Relaxed structures from a DFT study of the Ni vacancy on Si-terminated MnP-type NiSi(011)

They can include metastable forms and reference structures, such as a clean host or a free molecule. Learned potentials proposed many of the starting structures, and made any amorphous part.

A slab (Ni47Si56), relaxed in r2SCAN with the first 40 atoms held:
103
Lattice="10.2218 -6.4968 0 10.2218 6.4968 0 0 0 24" pbc="T T F"
Si 11.136 -5.131 6.5
Si 6.753 -1.883 6.5
Si 11.863 -1.883 6.5
Si 16.974 -1.883 6.5
Si 6.025 1.366 6.5
Si 11.136 1.366 6.5
Si 16.246 1.366 6.5
Si 11.864 4.614 6.5
Si 9.308 -3.475 7.456
Si 14.419 -3.475 7.456
Si 3.469 -0.227 7.456
Si 8.58 -0.227 7.456
Si 13.691 -0.227 7.456
Si 18.802 -0.227 7.456
Si 9.308 3.022 7.456
Si 14.419 3.022 7.456
Ni 7.627 -4.775 8.236
Ni 12.738 -4.775 8.236
Ni 5.15 -1.527 8.236
Ni 10.261 -1.527 8.236
Ni 15.372 -1.527 8.236
Ni 7.627 1.722 8.236
Ni 12.738 1.722 8.236
Ni 10.261 4.97 8.236
Ni 10.183 -5.358 8.587
Ni 7.706 -2.11 8.587
Ni 12.816 -2.11 8.587
Ni 5.072 1.138 8.587
Ni 10.183 1.138 8.587
Ni 15.293 1.138 8.587
Ni 7.706 4.387 8.587
Ni 12.816 4.387 8.587
Si 6.025 -3.41 9.367
Si 11.136 -3.41 9.367
Si 1.642 -0.162 9.367
Si 6.753 -0.162 9.367
Si 11.863 -0.162 9.367
Si 16.974 -0.162 9.367
Si 6.025 3.087 9.367
Si 11.136 3.087 9.367
Si 8.595 -5.051 10.345
Si 4.179 -1.836 10.326
Si 9.3 -1.827 10.344
Si 14.405 -1.837 10.339
Si 3.456 1.449 10.343
Si 8.586 1.409 10.341
Si 13.699 1.418 10.325
Si 9.307 4.67 10.328
Ni 10.261 -6.388 11.125
Ni 5.117 0.109 11.125
Ni 15.393 0.111 11.089
Ni 7.647 3.347 11.123
Ni 12.735 3.344 11.128
Ni 7.631 -3.135 11.172
Ni 12.733 -3.13 11.201
Ni 10.247 0.101 11.162
Ni 2.594 -0.483 11.425
Ni 7.689 -0.471 11.435
Ni 12.83 -0.46 11.416
Ni 17.959 -0.463 11.432
Ni 5.056 2.779 11.442
Ni 10.175 2.772 11.444
Ni 15.286 2.761 11.437
Ni 10.184 -3.698 11.486
Si 11.843 -5.053 12.224
Si 5.983 -1.778 12.169
Si 16.298 -1.785 12.163
Si 6.706 1.463 12.2
Si 11.843 1.466 12.203
Si 16.965 1.464 12.236
Si 11.162 4.71 12.21
Si 11.133 -1.748 12.272
Si 14.494 -0.261 13.2
Si 8.691 -3.475 13.337
Si 9.259 -0.425 13.318
Si 4.137 -0.322 13.267
Si 19.51 -0.306 13.254
Si 8.605 2.888 13.259
Si 13.706 2.888 13.27
Si 13.673 -3.616 13.362
Ni 12.843 -1.625 13.735
Ni 17.837 -1.653 13.925
Ni 7.49 -1.626 13.854
Ni 10.263 1.537 13.937
Ni 10.305 -4.869 13.99
Ni 5.173 1.606 13.957
Ni 15.429 1.629 14.003
Ni 12.69 4.818 13.976
Ni 15.367 -2.267 14.121
Ni 5.063 -2.263 14.174
Ni 12.768 0.915 14.169
Ni 2.549 0.966 14.185
Ni 7.638 0.951 14.161
Ni 17.914 1.005 14.212
Ni 10.213 4.219 14.179
Si 11.348 -3.041 14.679
Si 11.147 -0.616 14.81
Si 6.812 -3.513 14.917
Si 0.877 -0.319 14.94
Si 11.858 2.847 14.904
Si 6.79 2.908 14.942
Si 5.947 -0.324 14.976
Si 16.245 -0.341 14.956

A slab (Ni47Si56), relaxed in r2SCAN with the first 40 atoms held:
103
Lattice="10.2218 -6.4968 0 10.2218 6.4968 0 0 0 24" pbc="T T F"
Si 11.136 -5.131 6.5
Si 6.753 -1.883 6.5
Si 11.863 -1.883 6.5
Si 16.974 -1.883 6.5
Si 6.025 1.366 6.5
Si 11.136 1.366 6.5
Si 16.246 1.366 6.5
Si 11.864 4.614 6.5
Si 9.308 -3.475 7.456
Si 14.419 -3.475 7.456
Si 3.469 -0.227 7.456
Si 8.58 -0.227 7.456
Si 13.691 -0.227 7.456
Si 18.802 -0.227 7.456
Si 9.308 3.022 7.456
Si 14.419 3.022 7.456
Ni 7.627 -4.775 8.236
Ni 12.738 -4.775 8.236
Ni 5.15 -1.527 8.236
Ni 10.261 -1.527 8.236
Ni 15.372 -1.527 8.236
Ni 7.627 1.722 8.236
Ni 12.738 1.722 8.236
Ni 10.261 4.97 8.236
Ni 10.183 -5.358 8.587
Ni 7.706 -2.11 8.587
Ni 12.816 -2.11 8.587
Ni 5.072 1.138 8.587
Ni 10.183 1.138 8.587
Ni 15.293 1.138 8.587
Ni 7.706 4.387 8.587
Ni 12.816 4.387 8.587
Si 6.025 -3.41 9.367
Si 11.136 -3.41 9.367
Si 1.642 -0.162 9.367
Si 6.753 -0.162 9.367
Si 11.863 -0.162 9.367
Si 16.974 -0.162 9.367
Si 6.025 3.087 9.367
Si 11.136 3.087 9.367
Si 8.588 -5.068 10.346
Si 4.186 -1.834 10.332
Si 9.301 -1.839 10.333
Si 14.405 -1.834 10.34
Si 3.466 1.418 10.342
Si 8.585 1.425 10.332
Si 13.694 1.425 10.34
Si 9.301 4.685 10.337
Ni 5.151 0.103 11.114
Ni 10.257 0.1 11.112
Ni 15.36 0.1 11.137
Ni 7.633 3.358 11.134
Ni 12.733 3.357 11.149
Ni 10.25 -6.383 11.171
Ni 12.736 -3.15 11.151
Ni 7.644 -3.145 11.185
Ni 10.18 -3.723 11.446
Ni 2.602 -0.48 11.442
Ni 7.723 -0.469 11.434
Ni 12.818 -0.474 11.439
Ni 17.93 -0.468 11.448
Ni 5.056 2.776 11.445
Ni 10.172 2.781 11.433
Ni 15.286 2.776 11.438
Si 11.822 -5.053 12.215
Si 6.054 -1.782 12.187
Si 11.152 -1.783 12.214
Si 16.268 -1.786 12.214
Si 6.73 1.466 12.205
Si 11.821 1.457 12.212
Si 16.943 1.465 12.208
Si 11.138 4.719 12.219
Si 4.219 -0.321 13.241
Si 9.294 -0.29 13.237
Si 8.745 -3.702 13.341
Si 13.706 -3.567 13.297
Si 14.371 -0.328 13.266
Si 19.532 -0.205 13.334
Si 13.705 2.932 13.258
Si 8.614 2.967 13.26
Ni 7.632 -1.673 13.887
Ni 17.818 -1.606 13.945
Ni 15.371 1.609 13.949
Ni 12.729 4.875 13.922
Ni 12.678 -1.648 13.971
Ni 5.204 1.617 13.96
Ni 10.287 1.635 13.967
Ni 5.132 -2.274 14.166
Ni 15.322 -2.267 14.194
Ni 10.2 -2.222 14.199
Ni 2.588 0.971 14.161
Ni 7.68 1.002 14.183
Ni 12.766 1.001 14.194
Ni 17.831 0.952 14.17
Ni 10.229 4.254 14.209
Si 11.69 -3.719 14.768
Si 6.812 -3.585 14.898
Si 0.913 -0.257 14.881
Si 6.032 -0.34 14.931
Si 6.802 2.956 14.947
Si 11.091 -0.291 14.962
Si 16.169 -0.333 14.974
Si 11.899 2.962 14.964

A slab (Ni47Si56), relaxed in r2SCAN with the first 40 atoms held:
103
Lattice="10.2218 -6.4968 0 10.2218 6.4968 0 0 0 24" pbc="T T F"
Si 11.136 -5.131 6.5
Si 6.753 -1.883 6.5
Si 11.863 -1.883 6.5
Si 16.974 -1.883 6.5
Si 6.025 1.366 6.5
Si 11.136 1.366 6.5
Si 16.246 1.366 6.5
Si 11.864 4.614 6.5
Si 9.308 -3.475 7.456
Si 14.419 -3.475 7.456
Si 3.469 -0.227 7.456
Si 8.58 -0.227 7.456
Si 13.691 -0.227 7.456
Si 18.802 -0.227 7.456
Si 9.308 3.022 7.456
Si 14.419 3.022 7.456
Ni 7.627 -4.775 8.236
Ni 12.738 -4.775 8.236
Ni 5.15 -1.527 8.236
Ni 10.261 -1.527 8.236
Ni 15.372 -1.527 8.236
Ni 7.627 1.722 8.236
Ni 12.738 1.722 8.236
Ni 10.261 4.97 8.236
Ni 10.183 -5.358 8.587
Ni 7.706 -2.11 8.587
Ni 12.816 -2.11 8.587
Ni 5.072 1.138 8.587
Ni 10.183 1.138 8.587
Ni 15.293 1.138 8.587
Ni 7.706 4.387 8.587
Ni 12.816 4.387 8.587
Si 6.025 -3.41 9.367
Si 11.136 -3.41 9.367
Si 1.642 -0.162 9.367
Si 6.753 -0.162 9.367
Si 11.863 -0.162 9.367
Si 16.974 -0.162 9.367
Si 6.025 3.087 9.367
Si 11.136 3.087 9.367
Si 8.606 -5.07 10.335
Si 4.198 -1.827 10.335
Si 9.306 -1.825 10.338
Si 14.41 -1.83 10.343
Si 3.491 1.437 10.334
Si 8.587 1.43 10.339
Si 13.691 1.437 10.336
Si 9.298 4.685 10.331
Ni 10.259 -6.385 11.135
Ni 7.629 -3.148 11.112
Ni 5.157 0.106 11.128
Ni 10.251 0.102 11.146
Ni 15.366 0.115 11.111
Ni 7.643 3.369 11.137
Ni 12.736 3.366 11.146
Ni 12.734 -3.134 11.153
Ni 2.608 -0.484 11.418
Ni 7.715 -0.462 11.448
Ni 12.818 -0.453 11.426
Ni 10.176 2.787 11.444
Ni 15.284 2.789 11.443
Ni 10.175 -3.712 11.499
Ni 17.951 -0.438 11.458
Ni 5.056 2.798 11.462
Si 11.877 -5.046 12.157
Si 6.066 -1.785 12.231
Si 11.172 -1.771 12.236
Si 16.284 -1.765 12.192
Si 6.728 1.485 12.209
Si 11.828 1.469 12.221
Si 16.926 1.468 12.211
Si 11.139 4.737 12.22
Si 4.175 -0.304 13.239
Si 14.401 -0.257 13.239
Si 8.538 -3.534 13.257
Si 9.275 -0.317 13.28
Si 19.577 -0.198 13.343
Si 8.626 2.963 13.27
Si 13.705 2.967 13.268
Si 13.613 -3.555 13.376
Ni 12.752 -1.556 13.864
Ni 17.835 -1.582 13.935
Ni 5.173 1.651 13.934
Ni 12.694 4.893 13.937
Ni 7.579 -1.599 14.008
Ni 10.288 1.611 14.004
Ni 15.372 1.655 13.978
Ni 15.324 -2.245 14.142
Ni 2.547 0.971 14.125
Ni 10.196 -2.323 14.157
Ni 5.105 -2.235 14.21
Ni 7.668 1.022 14.192
Ni 12.767 1.042 14.206
Ni 17.85 1.006 14.167
Ni 10.203 4.318 14.222
Si 10.586 -4.623 14.33
Si 11.152 -0.402 14.899
Si 5.966 -0.263 14.943
Si 16.183 -0.311 14.945
Si 6.783 2.98 14.923
Si 11.881 2.99 14.941
Si 6.774 -3.556 15.012
Si 0.958 -0.323 15.16

A slab (Ni47Si56), relaxed in r2SCAN with the first 40 atoms held:
103
Lattice="10.2218 -6.4968 0 10.2218 6.4968 0 0 0 24" pbc="T T F"
Si 11.136 -5.131 6.5
Si 6.753 -1.883 6.5
Si 11.863 -1.883 6.5
Si 16.974 -1.883 6.5
Si 6.025 1.366 6.5
Si 11.136 1.366 6.5
Si 16.246 1.366 6.5
Si 11.864 4.614 6.5
Si 9.308 -3.475 7.456
Si 14.419 -3.475 7.456
Si 3.469 -0.227 7.456
Si 8.58 -0.227 7.456
Si 13.691 -0.227 7.456
Si 18.802 -0.227 7.456
Si 9.308 3.022 7.456
Si 14.419 3.022 7.456
Ni 7.627 -4.775 8.236
Ni 12.738 -4.775 8.236
Ni 5.15 -1.527 8.236
Ni 10.261 -1.527 8.236
Ni 15.372 -1.527 8.236
Ni 7.627 1.722 8.236
Ni 12.738 1.722 8.236
Ni 10.261 4.97 8.236
Ni 10.183 -5.358 8.587
Ni 7.706 -2.11 8.587
Ni 12.816 -2.11 8.587
Ni 5.072 1.138 8.587
Ni 10.183 1.138 8.587
Ni 15.293 1.138 8.587
Ni 7.706 4.387 8.587
Ni 12.816 4.387 8.587
Si 6.025 -3.41 9.367
Si 11.136 -3.41 9.367
Si 1.642 -0.162 9.367
Si 6.753 -0.162 9.367
Si 11.863 -0.162 9.367
Si 16.974 -0.162 9.367
Si 6.025 3.087 9.367
Si 11.136 3.087 9.367
Si 4.185 -1.835 10.327
Si 14.412 -1.817 10.327
Si 3.469 1.41 10.319
Si 13.702 1.408 10.335
Si 9.302 4.684 10.343
Si 8.605 -5.058 10.351
Si 9.325 -1.819 10.351
Si 8.597 1.404 10.353
Ni 7.626 -3.13 11.116
Ni 12.722 -3.128 11.057
Ni 5.143 0.099 11.117
Ni 15.379 0.094 11.129
Ni 7.644 3.342 11.136
Ni 12.739 3.354 11.122
Ni 10.262 -6.379 11.165
Ni 10.26 0.094 11.199
Ni 2.606 -0.468 11.439
Ni 7.7 -0.473 11.435
Ni 17.929 -0.473 11.441
Ni 5.079 2.761 11.394
Ni 10.178 2.784 11.445
Ni 15.281 2.766 11.432
Ni 10.193 -3.658 11.508
Ni 12.821 -0.48 11.479
Si 11.871 -5.009 12.205
Si 6.016 -1.789 12.194
Si 16.276 -1.819 12.24
Si 6.704 1.458 12.239
Si 11.86 1.482 12.194
Si 16.968 1.483 12.218
Si 11.171 4.714 12.225
Si 11.184 -1.809 12.439
Si 13.728 -3.517 13.046
Si 8.651 -3.449 13.259
Si 9.244 -0.36 13.304
Si 4.18 -0.278 13.264
Si 14.48 -0.269 13.255
Si 19.475 -0.327 13.27
Si 8.6 2.932 13.268
Si 13.731 2.956 13.263
Ni 10.271 -4.931 13.776
Ni 7.513 -1.581 13.914
Ni 10.296 1.598 13.9
Ni 12.898 -1.636 14.014
Ni 17.809 -1.629 13.971
Ni 5.14 1.681 14.034
Ni 15.429 1.655 13.987
Ni 12.715 4.884 13.97
Ni 5.087 -2.209 14.21
Ni 7.634 1.006 14.213
Ni 12.815 0.996 14.153
Ni 17.903 1.039 14.203
Ni 2.64 1.098 14.198
Ni 10.228 4.259 14.208
Ni 15.338 -2.237 14.315
Si 11.169 -0.495 14.706
Si 6.822 -3.495 14.922
Si 0.932 -0.201 14.864
Si 11.894 2.912 14.92
Si 5.945 -0.266 15.014
Si 16.252 -0.281 14.997
Si 6.837 2.954 15.046
Si 13.548 -3.479 15.387

A slab (Ni47Si56), relaxed in r2SCAN with the first 40 atoms held:
103
Lattice="10.2218 -6.4968 0 10.2218 6.4968 0 0 0 24" pbc="T T F"
Si 11.136 -5.131 6.5
Si 6.753 -1.883 6.5
Si 11.863 -1.883 6.5
Si 16.974 -1.883 6.5
Si 6.025 1.366 6.5
Si 11.136 1.366 6.5
Si 16.246 1.366 6.5
Si 11.864 4.614 6.5
Si 9.308 -3.475 7.456
Si 14.419 -3.475 7.456
Si 3.469 -0.227 7.456
Si 8.58 -0.227 7.456
Si 13.691 -0.227 7.456
Si 18.802 -0.227 7.456
Si 9.308 3.022 7.456
Si 14.419 3.022 7.456
Ni 7.627 -4.775 8.236
Ni 12.738 -4.775 8.236
Ni 5.15 -1.527 8.236
Ni 10.261 -1.527 8.236
Ni 15.372 -1.527 8.236
Ni 7.627 1.722 8.236
Ni 12.738 1.722 8.236
Ni 10.261 4.97 8.236
Ni 10.183 -5.358 8.587
Ni 7.706 -2.11 8.587
Ni 12.816 -2.11 8.587
Ni 5.072 1.138 8.587
Ni 10.183 1.138 8.587
Ni 15.293 1.138 8.587
Ni 7.706 4.387 8.587
Ni 12.816 4.387 8.587
Si 6.025 -3.41 9.367
Si 11.136 -3.41 9.367
Si 1.642 -0.162 9.367
Si 6.753 -0.162 9.367
Si 11.863 -0.162 9.367
Si 16.974 -0.162 9.367
Si 6.025 3.087 9.367
Si 11.136 3.087 9.367
Si 8.596 -5.066 10.329
Si 4.153 -1.821 10.316
Si 9.298 -1.824 10.323
Si 14.417 -1.803 10.343
Si 3.463 1.44 10.335
Si 8.581 1.433 10.331
Si 13.694 1.43 10.349
Si 9.29 4.679 10.339
Ni 10.256 -6.386 11.136
Ni 7.638 -3.128 11.121
Ni 12.743 -3.124 11.136
Ni 5.142 0.122 11.093
Ni 10.267 0.115 11.069
Ni 15.369 0.121 11.177
Ni 7.631 3.349 11.152
Ni 12.732 3.356 11.16
Ni 12.819 -0.458 11.45
Ni 5.058 2.792 11.447
Ni 10.171 2.783 11.446
Ni 10.153 -3.682 11.469
Ni 7.73 -0.46 11.496
Ni 17.934 -0.454 11.459
Ni 2.6 -0.445 11.458
Ni 15.28 2.789 11.453
Si 6.004 -1.767 12.069
Si 11.825 -5.004 12.207
Si 11.151 -1.768 12.206
Si 16.278 -1.782 12.236
Si 6.693 1.473 12.239
Si 16.976 1.509 12.205
Si 11.163 4.719 12.22
Si 11.816 1.469 12.251
Si 9.396 -0.162 13.183
Si 8.508 -3.588 13.331
Si 13.707 -3.518 13.281
Si 4.218 -0.261 13.254
Si 14.365 -0.312 13.287
Si 19.535 -0.342 13.267
Si 8.606 2.925 13.288
Si 13.745 2.965 13.301
Ni 15.412 1.588 13.831
Ni 10.281 -4.849 13.944
Ni 2.506 -1.587 13.933
Ni 17.827 -1.655 13.993
Ni 12.671 -1.597 13.965
Si 7.529 -1.467 14.035
Ni 5.162 1.66 14.002
Ni 5.219 -2.15 14.084
Ni 17.953 0.944 14.09
Ni 10.301 1.677 14.066
Ni 10.131 -2.205 14.154
Ni 15.341 -2.232 14.229
Ni 7.649 0.925 14.193
Ni 2.552 1.024 14.176
Ni 12.765 1.008 14.224
Ni 10.233 4.25 14.212
Si 11.845 -3.519 14.935
Si 16.253 -0.232 14.875
Si 0.889 -0.284 14.959
Si 11.082 -0.302 15.037
Si 6.788 2.903 14.972
Si 11.948 2.991 14.974
Si 5.77 -0.223 15.265

A slab (Ni47Si56), relaxed in r2SCAN with the first 40 atoms held:
103
Lattice="10.2218 -6.4968 0 10.2218 6.4968 0 0 0 24" pbc="T T F"
Si 11.136 -5.131 6.5
Si 6.753 -1.883 6.5
Si 11.863 -1.883 6.5
Si 16.974 -1.883 6.5
Si 6.025 1.366 6.5
Si 11.136 1.366 6.5
Si 16.246 1.366 6.5
Si 11.864 4.614 6.5
Si 9.308 -3.475 7.456
Si 14.419 -3.475 7.456
Si 3.469 -0.227 7.456
Si 8.58 -0.227 7.456
Si 13.691 -0.227 7.456
Si 18.802 -0.227 7.456
Si 9.308 3.022 7.456
Si 14.419 3.022 7.456
Ni 7.627 -4.775 8.236
Ni 12.738 -4.775 8.236
Ni 5.15 -1.527 8.236
Ni 10.261 -1.527 8.236
Ni 15.372 -1.527 8.236
Ni 7.627 1.722 8.236
Ni 12.738 1.722 8.236
Ni 10.261 4.97 8.236
Ni 10.183 -5.358 8.587
Ni 7.706 -2.11 8.587
Ni 12.816 -2.11 8.587
Ni 5.072 1.138 8.587
Ni 10.183 1.138 8.587
Ni 15.293 1.138 8.587
Ni 7.706 4.387 8.587
Ni 12.816 4.387 8.587
Si 6.025 -3.41 9.367
Si 11.136 -3.41 9.367
Si 1.642 -0.162 9.367
Si 6.753 -0.162 9.367
Si 11.863 -0.162 9.367
Si 16.974 -0.162 9.367
Si 6.025 3.087 9.367
Si 11.136 3.087 9.367
Si 8.597 -5.096 10.332
Si 4.186 -1.81 10.342
Si 9.285 -1.821 10.324
Si 8.576 1.42 10.337
Si 13.707 1.444 10.322
Si 9.303 4.661 10.331
Si 14.397 -1.845 10.36
Si 3.447 1.441 10.373
Ni 10.267 -6.411 11.117
Ni 7.615 -3.161 11.083
Ni 10.253 0.124 11.116
Ni 15.361 0.089 11.128
Ni 7.641 3.353 11.13
Ni 12.748 3.368 11.137
Ni 12.736 -3.133 11.224
Ni 5.135 0.111 11.154
Ni 10.163 -3.723 11.426
Ni 17.943 -0.475 11.44
Ni 12.855 -0.421 11.425
Ni 10.185 2.769 11.435
Ni 15.279 2.784 11.448
Ni 2.599 -0.458 11.468
Ni 7.719 -0.473 11.466
Ni 5.05 2.777 11.457
Si 11.144 -1.709 12.084
Si 6.053 -1.785 12.218
Si 16.288 -1.789 12.196
Si 16.895 1.426 12.211
Si 6.725 1.474 12.21
Si 11.86 1.493 12.208
Si 11.173 4.705 12.227
Si 11.755 -5.074 12.302
Si 8.547 -3.64 13.13
Si 14.341 -0.437 13.326
Si 4.167 -0.306 13.302
Si 9.341 -0.333 13.32
Si 19.526 -0.303 13.26
Si 8.644 2.922 13.255
Si 13.735 2.923 13.291
Si 13.74 -3.455 13.438
Ni 11.576 -3.145 13.654
Ni 10.296 1.592 13.94
Ni 7.648 4.847 13.938
Ni 7.667 -1.666 13.98
Ni 5.207 1.627 13.958
Ni 15.398 1.572 13.984
Ni 12.712 4.854 14.006
Ni 10.13 -4.89 14.159
Ni 5.156 -2.275 14.205
Ni 15.45 -2.299 14.173
Ni 12.774 0.928 14.159
Ni 2.578 1.018 14.192
Ni 7.695 0.966 14.161
Ni 17.863 0.969 14.178
Ni 10.242 4.258 14.211
Si 11.48 -0.924 14.488
Si 16.218 -0.36 14.944
Si 6.015 -0.316 14.939
Si 11.886 2.871 14.914
Si 6.845 -3.591 15.019
Si 9.664 -2.543 15.007
Si 0.908 -0.261 14.963
Si 6.872 2.894 14.981

A slab (Ni47Si56), relaxed in r2SCAN with the first 40 atoms held:
103
Lattice="10.2218 -6.4968 0 10.2218 6.4968 0 0 0 24" pbc="T T F"
Si 11.136 -5.131 6.5
Si 6.753 -1.883 6.5
Si 11.863 -1.883 6.5
Si 16.974 -1.883 6.5
Si 6.025 1.366 6.5
Si 11.136 1.366 6.5
Si 16.246 1.366 6.5
Si 11.864 4.614 6.5
Si 9.308 -3.475 7.456
Si 14.419 -3.475 7.456
Si 3.469 -0.227 7.456
Si 8.58 -0.227 7.456
Si 13.691 -0.227 7.456
Si 18.802 -0.227 7.456
Si 9.308 3.022 7.456
Si 14.419 3.022 7.456
Ni 7.627 -4.775 8.236
Ni 12.738 -4.775 8.236
Ni 5.15 -1.527 8.236
Ni 10.261 -1.527 8.236
Ni 15.372 -1.527 8.236
Ni 7.627 1.722 8.236
Ni 12.738 1.722 8.236
Ni 10.261 4.97 8.236
Ni 10.183 -5.358 8.587
Ni 7.706 -2.11 8.587
Ni 12.816 -2.11 8.587
Ni 5.072 1.138 8.587
Ni 10.183 1.138 8.587
Ni 15.293 1.138 8.587
Ni 7.706 4.387 8.587
Ni 12.816 4.387 8.587
Si 6.025 -3.41 9.367
Si 11.136 -3.41 9.367
Si 1.642 -0.162 9.367
Si 6.753 -0.162 9.367
Si 11.863 -0.162 9.367
Si 16.974 -0.162 9.367
Si 6.025 3.087 9.367
Si 11.136 3.087 9.367
Si 8.568 -5.061 10.337
Si 9.301 -1.855 10.335
Si 4.192 -1.844 10.345
Si 14.426 -1.836 10.348
Si 3.469 1.408 10.341
Si 8.595 1.424 10.312
Si 9.273 4.652 10.329
Si 13.708 1.444 10.365
Ni 10.22 -6.398 11.117
Ni 12.752 -3.162 11.146
Ni 5.145 0.099 11.125
Ni 10.288 0.095 11.07
Ni 7.625 -3.132 11.168
Ni 15.37 0.096 11.185
Ni 7.629 3.314 11.157
Ni 12.756 3.365 11.229
Ni 2.57 -0.484 11.413
Ni 7.747 -0.462 11.363
Ni 12.834 -0.493 11.435
Ni 17.92 -0.486 11.447
Ni 5.077 2.737 11.448
Ni 10.18 2.744 11.438
Ni 10.144 -3.711 11.465
Ni 15.302 2.799 11.482
Si 11.808 -5.051 12.192
Si 11.166 -1.799 12.197
Si 16.279 -1.829 12.229
Si 6.079 -1.711 12.206
Si 6.738 1.409 12.241
Si 11.874 1.453 12.227
Si 16.975 1.478 12.207
Si 11.087 4.713 12.155
Si 9.326 -0.269 13.131
Si 4.137 -0.397 13.215
Si 13.732 -3.663 13.284
Si 14.368 -0.428 13.272
Si 19.49 -0.373 13.267
Si 8.6 2.831 13.292
Si 8.498 -3.567 13.382
Si 13.938 3.049 13.431
Ni 15.402 1.446 13.83
Ni 12.629 4.854 13.801
Ni 10.251 -4.905 13.917
Ni 6.379 -2.904 14.008
Ni 12.695 -1.718 13.952
Ni 5.17 1.454 13.985
Ni 10.33 1.588 13.991
Ni 7.596 4.758 13.986
Ni 17.913 0.925 14.121
Ni 15.34 -2.356 14.209
Ni 10.205 -2.28 14.195
Ni 7.661 0.783 14.213
Ni 2.514 0.912 14.152
Ni 12.819 0.964 14.197
Ni 10.196 4.194 14.16
Si 11.957 2.953 14.834
Si 11.877 -3.652 14.944
Si 8.138 -1.546 14.879
Si 5.913 -0.755 14.91
Si 11.134 -0.346 14.908
Si 16.24 -0.348 14.885
Si 6.766 2.763 14.922
Si 0.839 -0.356 14.971

A slab (Ni47Si56), relaxed in r2SCAN with the first 40 atoms held:
103
Lattice="10.2218 -6.4968 0 10.2218 6.4968 0 0 0 24" pbc="T T F"
Si 11.136 -5.131 6.5
Si 6.753 -1.883 6.5
Si 11.863 -1.883 6.5
Si 16.974 -1.883 6.5
Si 6.025 1.366 6.5
Si 11.136 1.366 6.5
Si 16.246 1.366 6.5
Si 11.864 4.614 6.5
Si 9.308 -3.475 7.456
Si 14.419 -3.475 7.456
Si 3.469 -0.227 7.456
Si 8.58 -0.227 7.456
Si 13.691 -0.227 7.456
Si 18.802 -0.227 7.456
Si 9.308 3.022 7.456
Si 14.419 3.022 7.456
Ni 7.627 -4.775 8.236
Ni 12.738 -4.775 8.236
Ni 5.15 -1.527 8.236
Ni 10.261 -1.527 8.236
Ni 15.372 -1.527 8.236
Ni 7.627 1.722 8.236
Ni 12.738 1.722 8.236
Ni 10.261 4.97 8.236
Ni 10.183 -5.358 8.587
Ni 7.706 -2.11 8.587
Ni 12.816 -2.11 8.587
Ni 5.072 1.138 8.587
Ni 10.183 1.138 8.587
Ni 15.293 1.138 8.587
Ni 7.706 4.387 8.587
Ni 12.816 4.387 8.587
Si 6.025 -3.41 9.367
Si 11.136 -3.41 9.367
Si 1.642 -0.162 9.367
Si 6.753 -0.162 9.367
Si 11.863 -0.162 9.367
Si 16.974 -0.162 9.367
Si 6.025 3.087 9.367
Si 11.136 3.087 9.367
Si 4.177 -1.84 10.324
Si 9.321 -1.829 10.349
Si 14.402 -1.818 10.33
Si 3.439 1.405 10.341
Si 8.583 1.409 10.344
Si 13.706 1.418 10.34
Si 9.289 4.665 10.336
Si 8.595 -5.039 10.362
Ni 10.241 -6.404 11.135
Ni 12.718 -3.139 11.075
Ni 5.136 0.101 11.095
Ni 15.382 0.094 11.136
Ni 7.629 3.342 11.143
Ni 12.733 3.358 11.134
Ni 7.656 -3.118 11.233
Ni 10.259 0.098 11.163
Ni 7.706 -0.466 11.426
Ni 17.923 -0.475 11.443
Ni 5.063 2.758 11.39
Ni 10.167 2.769 11.433
Ni 15.299 2.766 11.439
Ni 10.188 -3.688 11.458
Ni 2.595 -0.479 11.455
Ni 12.823 -0.467 11.471
Si 6.006 -1.771 12.158
Si 16.261 -1.816 12.243
Si 6.693 1.455 12.236
Si 11.847 1.487 12.2
Si 16.987 1.478 12.236
Si 11.14 4.705 12.217
Si 11.752 -5.109 12.264
Si 11.161 -1.744 12.378
Si 13.737 -3.534 13.058
Si 4.222 -0.291 13.255
Si 9.247 -0.313 13.271
Si 14.462 -0.261 13.259
Si 19.498 -0.216 13.286
Si 13.723 2.949 13.263
Si 8.609 2.959 13.265
Si 8.871 -3.567 13.422
Ni 11.293 -3.506 13.763
Ni 7.561 -1.629 13.809
Ni 17.808 -1.606 13.95
Ni 10.285 1.624 13.922
Ni 12.722 4.892 13.933
Ni 12.861 -1.593 14.007
Ni 5.156 1.665 14.046
Ni 15.416 1.652 13.993
Ni 5.112 -2.234 14.171
Ni 2.68 1.049 14.196
Ni 7.638 1.013 14.207
Ni 12.792 1.009 14.165
Ni 17.877 0.993 14.208
Ni 10.22 4.286 14.204
Ni 15.294 -2.253 14.308
Si 11.129 -0.465 14.733
Si 0.921 -0.129 14.748
Si 6.866 -3.508 14.83
Si 11.88 2.948 14.912
Si 5.998 -0.318 14.989
Si 16.217 -0.306 15
Si 6.83 2.974 14.992
Si 13.314 -3.463 15.384
